Relaxed structures: AgMnInTe3

One point defect at a time was put into AgMnInTe3: Ag-on-Mn antisite; Ag vacancy; Te interstitial. The perfect cell has 36 atoms. Its lattice was held, and the atoms relaxed.

A neutral Ag-on-Mn antisite in AgMnInTe3 (P1), 36-atom cell, spin-polarized, relaxed in r2SCAN:
36
Lattice="-7.5201 -6.8089 0.0114 4.786 -6.8096 5.8223 -5.4714 0.002 11.6709" pbc="T T T"
Te -0.604 -2.227 1.453
In -3.361 -2.3 1.854
Te -4.154 -9.053 3.354
Te -4.158 -4.535 3.382
Mn 0.648 -2.275 3.854
Te 0.02 -9.078 5.228
Te -0.018 -4.55 5.207
Te -7.535 -6.859 5.258
Ag -2.746 -9.064 5.795
Ag -2.76 -4.571 5.801
Ag -2.739 -0.041 5.833
Te -3.371 -11.327 7.24
Te -3.367 -6.826 7.31
Te -3.378 -2.308 7.292
In 1.426 -4.548 7.622
In -6.137 -6.846 7.664
Te -6.871 -9.114 9.237
Te 0.645 -6.811 9.195
Te -6.882 -4.541 9.204
Ag -2.143 -11.357 9.687
Mn -2.074 -6.804 9.69
Mn -2.069 -2.261 9.665
Te -2.744 -9.031 11.065
Te -10.231 -6.799 11.06
Te -2.73 -4.525 11.054
Ag -5.453 -9.087 11.683
Ag -5.48 -4.507 11.658
Te -6.101 -11.369 13.115
Te -6.086 -6.798 13.104
In -1.35 -9.065 13.467
In -8.834 -6.751 13.506
In -1.329 -4.528 13.493
Te -2.098 -6.797 15.042
Mn -4.814 -11.339 15.498
Mn -4.818 -6.812 15.499
Ag -8.195 -13.581 17.479

A neutral Ag-on-Mn antisite in AgMnInTe3 (P1), 36-atom cell, spin-polarized, relaxed in PBEsol:
36
Lattice="-7.3948 -6.7106 -0.0097 4.723 -6.7119 5.7256 -5.3517 0.0063 11.443" pbc="T T T"
Te -0.541 -2.203 1.433
In -3.298 -2.266 1.815
Te -4.111 -8.921 3.314
Te -4.095 -4.471 3.359
Mn 0.643 -2.252 3.785
Te 0.03 -8.944 5.09
Te -7.411 -6.78 5.104
Te -0.003 -4.483 5.061
Ag -2.676 -8.922 5.662
Ag -2.675 -4.503 5.7
Ag -2.69 -0.038 5.714
Te -3.255 -11.163 7.079
Te -3.249 -6.727 7.181
Te -3.271 -2.273 7.16
In -6.018 -6.749 7.513
In 1.426 -4.477 7.477
Te -6.768 -8.987 9.088
Te 0.627 -6.706 9.061
Te -6.779 -4.471 9.054
Ag -2.085 -11.193 9.508
Mn -2.018 -6.688 9.508
Mn -2.02 -2.223 9.487
Te -2.688 -8.875 10.805
Te -10.037 -6.694 10.779
Te -2.661 -4.454 10.798
Ag -5.35 -4.445 11.417
Ag -5.343 -8.955 11.45
Te -5.92 -11.205 12.869
Te -5.913 -6.695 12.855
In -1.302 -8.929 13.209
In -8.657 -6.648 13.227
In -1.274 -4.464 13.242
Te -2.058 -6.7 14.799
Mn -4.703 -11.167 15.211
Mn -4.706 -6.714 15.206
Ag -8.001 -13.393 17.121

A neutral Ag vacancy in AgMnInTe3 (P1), 36-atom cell, spin-polarized, relaxed in r2SCAN:
35
Lattice="-7.5201 -6.8089 0.0114 4.786 -6.8096 5.8223 -5.4714 0.002 11.6709" pbc="T T T"
Te -0.631 -2.324 1.434
Te -4.166 -9.074 3.37
Te -4.15 -4.539 3.371
Mn 0.637 -2.255 3.838
Te 0.01 -9.074 5.201
Te -7.525 -6.787 5.235
Te 0.002 -4.543 5.206
Ag -2.748 -9.076 5.824
Ag -2.751 -4.511 5.836
Te -3.376 -11.364 7.286
Te -3.376 -6.796 7.296
Te -3.355 -2.218 7.287
In 1.397 -9.068 7.649
In -6.144 -11.3 7.684
In -6.146 -6.857 7.695
Te 0.639 -6.799 9.215
Te -6.876 -4.543 9.223
Te -6.799 -9.084 9.322
Mn -2.094 -11.288 9.697
Mn -2.091 -6.864 9.707
Mn -2.013 -2.281 9.661
Te -2.855 -9.08 11.095
Te -10.239 -6.807 11.053
Te -2.723 -4.546 11.059
Ag -5.497 -13.493 11.735
Ag -5.481 -4.669 11.721
Ag -5.471 -0.025 11.661
Te -6.075 -11.121 13.039
Te -6.076 -7.03 13.035
In -1.342 -9.092 13.435
In -8.793 -11.352 13.498
In -8.795 -6.806 13.487
Te -2.093 -6.814 15.026
Mn -4.842 -11.354 15.438
Mn -4.842 -6.801 15.432

A neutral Ag vacancy in AgMnInTe3 (P1), 36-atom cell, spin-polarized, relaxed in PBEsol:
35
Lattice="-7.3948 -6.7106 -0.0097 4.723 -6.7119 5.7256 -5.3517 0.0063 11.443" pbc="T T T"
Te -0.57 -2.298 1.416
Te -4.121 -8.945 3.329
Te -4.106 -4.479 3.337
Mn 0.626 -2.212 3.776
Te 0.019 -8.938 5.039
Te -7.393 -6.685 5.085
Te 0.014 -4.471 5.065
Ag -2.678 -8.947 5.696
Ag -2.681 -4.442 5.713
Te -3.261 -11.203 7.152
Te -3.26 -6.699 7.162
Te -3.239 -2.178 7.151
In -6.029 -11.133 7.537
In 1.391 -8.941 7.502
In -6.029 -6.77 7.557
Te 0.616 -6.708 9.096
Te -6.775 -4.476 9.089
Te -6.672 -8.958 9.224
Mn -2.046 -11.12 9.517
Mn -2.046 -6.768 9.528
Mn -1.955 -2.243 9.477
Te -10.044 -6.701 10.765
Te -2.656 -4.48 10.797
Te -2.819 -8.947 10.85
Ag -5.341 -0.023 11.429
Ag -5.37 -13.278 11.5
Ag -5.35 -4.61 11.493
Te -5.887 -10.91 12.759
Te -5.89 -6.971 12.755
In -8.6 -11.19 13.219
In -1.287 -8.962 13.185
In -8.604 -6.703 13.206
Te -2.051 -6.712 14.784
Mn -4.736 -11.182 15.123
Mn -4.738 -6.684 15.115

A neutral Te interstitial in AgMnInTe3 (P1), 36-atom cell, spin-polarized, relaxed in r2SCAN:
37
Lattice="-7.5201 -6.8089 0.0114 4.786 -6.8096 5.8223 -5.4714 0.002 11.6709" pbc="T T T"
Te -0.591 -2.187 1.393
Te -4.798 -5.179 1.841
Te -4.124 -9.316 3.366
Mn 0.677 -2.217 3.761
Te -4.014 -3.696 4.048
Te -7.462 -6.749 5.148
Te -0.027 -4.472 5.13
Te 0.086 -9.003 5.271
Ag -2.648 -9.168 5.767
Ag -2.517 -4.539 6.377
Te -3.421 -11.38 7.24
Te -3.486 -2.081 7.165
Te -3.407 -6.931 7.266
In -6.125 -11.163 7.535
In -6.157 -6.755 7.623
In 1.487 -8.739 7.74
Te -6.941 -9.015 9.157
Te 0.567 -6.489 9.177
Te -6.95 -4.529 9.188
Mn -2.113 -2.607 9.397
Mn -1.968 -11.29 9.582
Mn -2.128 -6.867 9.645
Mn -9.662 -4.591 9.835
Te -10.183 -7.138 10.732
Te -2.869 -9.107 10.994
Te -2.814 -4.638 11.045
Ag -5.404 -13.425 11.526
Ag -12.86 -6.774 11.544
Ag -5.581 -9.139 11.615
Ag -5.581 -4.49 11.626
Te -6.041 -6.818 13.06
Te -6.101 -11.335 13.21
In -8.71 -7.416 13.188
In -1.451 -9.115 13.398
In -1.327 -4.725 13.431
Te -2.154 -6.895 15.023
Mn -4.871 -6.781 15.487

A neutral Te interstitial in AgMnInTe3 (P1), 36-atom cell, spin-polarized, relaxed in PBEsol:
37
Lattice="-7.3948 -6.7106 -0.0097 4.723 -6.7119 5.7256 -5.3517 0.0063 11.443" pbc="T T T"
Te -0.561 -2.185 1.381
Te -4.505 -4.909 1.617
Te -4.142 -9.157 3.337
Mn -6.425 -4.394 3.624
Mn 0.562 -6.562 3.705
Mn 0.601 -2.178 3.742
Te -3.84 -3.707 4.158
Te -7.306 -6.571 4.954
Te 0.099 -8.748 5.092
Te -0.082 -4.37 5.077
Ag -2.565 -9.066 5.59
Ag -2.391 -4.467 6.641
Te -3.468 -1.994 6.949
Te -3.172 -11.272 7.083
Te -3.357 -6.91 7.129
In -5.89 -11.043 7.364
In -6.106 -6.655 7.49
In 1.448 -8.676 7.63
Te -6.828 -8.947 8.996
Te 0.565 -6.402 9.051
Te -6.956 -4.459 9.055
Mn -2.066 -2.669 9.075
Mn -2.076 -6.668 9.418
Mn -9.597 -4.534 9.859
Te -9.991 -7.143 10.41
Te -2.754 -8.953 10.615
Te -2.8 -4.533 10.798
Ag -12.6 -6.747 11.24
Ag -5.253 -13.135 11.295
Ag -5.391 -9.095 11.361
Ag -5.52 -4.46 11.392
Te -5.872 -6.789 12.765
In -8.567 -7.34 12.879
Te -5.913 -11.166 13.071
In -1.521 -8.99 13.116
In -1.278 -4.617 13.163
Te -2.14 -6.767 14.756
